Relaxed crystal structures

Ca2UOs2 (P4/mbm), relaxed in r2SCAN:
{"group": "P4/mbm", "cell": {"a": 6.662, "c": 5.113}, "sites": [["Ca", "4g", 0.1692, 0.6692, 0], ["Os", "4h", 0.368, 0.868, 0.5], ["U", "2b", 0, 0, 0.5]]}

Y2URu2 (Pbam), relaxed in r2SCAN:
{"group": "Pbam", "cell": {"a": 6.817, "b": 6.824, "c": 4.893}, "sites": [["Y", "4g", 0.1777, 0.3286, 0], ["U", "2b", 0, 0, 0.5], ["Ru", "4h", 0.0935, 0.6828, 0.5]]}

Y2UOs2 (P4/mbm), relaxed in r2SCAN:
{"group": "P4/mbm", "cell": {"a": 6.702, "c": 4.948}, "sites": [["Y", "4g", 0.175, 0.675, 0], ["Os", "4h", 0.367, 0.867, 0.5], ["U", "2b", 0, 0, 0.5]]}

Th2URe2 (P4/mbm), relaxed in r2SCAN:
{"group": "P4/mbm", "cell": {"a": 6.997, "c": 4.765}, "sites": [["Th", "4g", 0.156, 0.656, 0], ["Re", "4h", 0.3461, 0.8461, 0.5], ["U", "2b", 0, 0, 0.5]]}
